Relaxed surfaces of In3SnN4Y4 (P4/nmm)

Miller indices refer to the conventional cell with roughly a = 3.5 Å, c = 37.6 Å. A slab's termination, or an adsorbate's site, needn't be the most stable one. Unless it was free, the lattice is the bulk crystal's, which may come from another functional.

A (001) slab (6 In, 8 N, 2 Sn and 8 Y atoms), relaxed in r2SCAN with the first 19 atoms held:
24
Lattice="3.4421 0 0 0 3.4421 0 0 0 51.243" pbc="T T F"
In 0.861 0.861 12.256
In 2.582 2.582 14.607
Sn 0.861 0.861 16.825
In 2.582 2.582 19.213
In 0.861 0.861 21.653
N 0.861 0.861 24.121
Y 2.582 2.582 24.082
Y 0.861 0.861 26.506
N 2.582 2.582 26.461
N 0.861 0.861 28.941
Y 2.582 2.582 28.953
Y 0.861 0.861 31.399
N 2.582 2.582 31.392
Y 2.582 2.582 33.846
N 0.861 0.861 33.853
Y 0.861 0.861 36.292
N 2.582 2.582 36.304
Y 2.582 2.582 38.74
N 0.861 0.861 38.785
In 0.861 0.861 7.803
Sn 2.582 2.582 10.057
N 2.582 2.582 41.128
Y 0.861 0.861 41.156
In 2.582 2.582 43.557

A (001) slab (12 In, 16 N, 4 Sn and 16 Y atoms), relaxed in r2SCAN with the first 42 atoms held:
48
Lattice="3.4421 0 0 0 6.8842 0 0 0 53.6821" pbc="T T F"
In 0.861 0.861 12.256
In 0.861 4.303 12.256
In 2.582 2.582 14.607
In 2.582 6.024 14.607
Sn 0.861 0.861 16.825
Sn 0.861 4.303 16.825
In 2.582 2.582 19.213
In 2.582 6.024 19.213
In 0.861 0.861 21.653
In 0.861 4.303 21.653
N 0.861 0.861 24.121
Y 2.582 2.582 24.082
N 0.861 4.303 24.121
Y 2.582 6.024 24.082
Y 0.861 0.861 26.506
N 2.582 2.582 26.461
Y 0.861 4.303 26.506
N 2.582 6.024 26.461
N 0.861 0.861 28.941
N 0.861 4.303 28.941
Y 2.582 2.582 28.953
Y 2.582 6.024 28.953
Y 0.861 0.861 31.399
N 2.582 2.582 31.392
Y 0.861 4.303 31.399
N 2.582 6.024 31.392
Y 2.582 2.582 33.846
Y 2.582 6.024 33.846
N 0.861 0.861 33.853
N 0.861 4.303 33.853
Y 0.861 0.861 36.292
N 2.582 2.582 36.304
Y 0.861 4.303 36.292
N 2.582 6.024 36.304
Y 2.582 2.582 38.74
Y 2.582 6.024 38.74
N 0.861 0.861 38.785
N 0.861 4.303 38.785
N 2.582 2.582 41.125
N 2.582 6.024 41.125
Y 0.861 0.861 41.163
Y 0.861 4.303 41.163
In 0.861 4.303 7.992
Sn 2.582 2.407 9.961
Sn 2.582 6.198 9.961
In 2.582 2.765 43.527
In 2.582 5.841 43.527
In 0.861 0.861 45.421
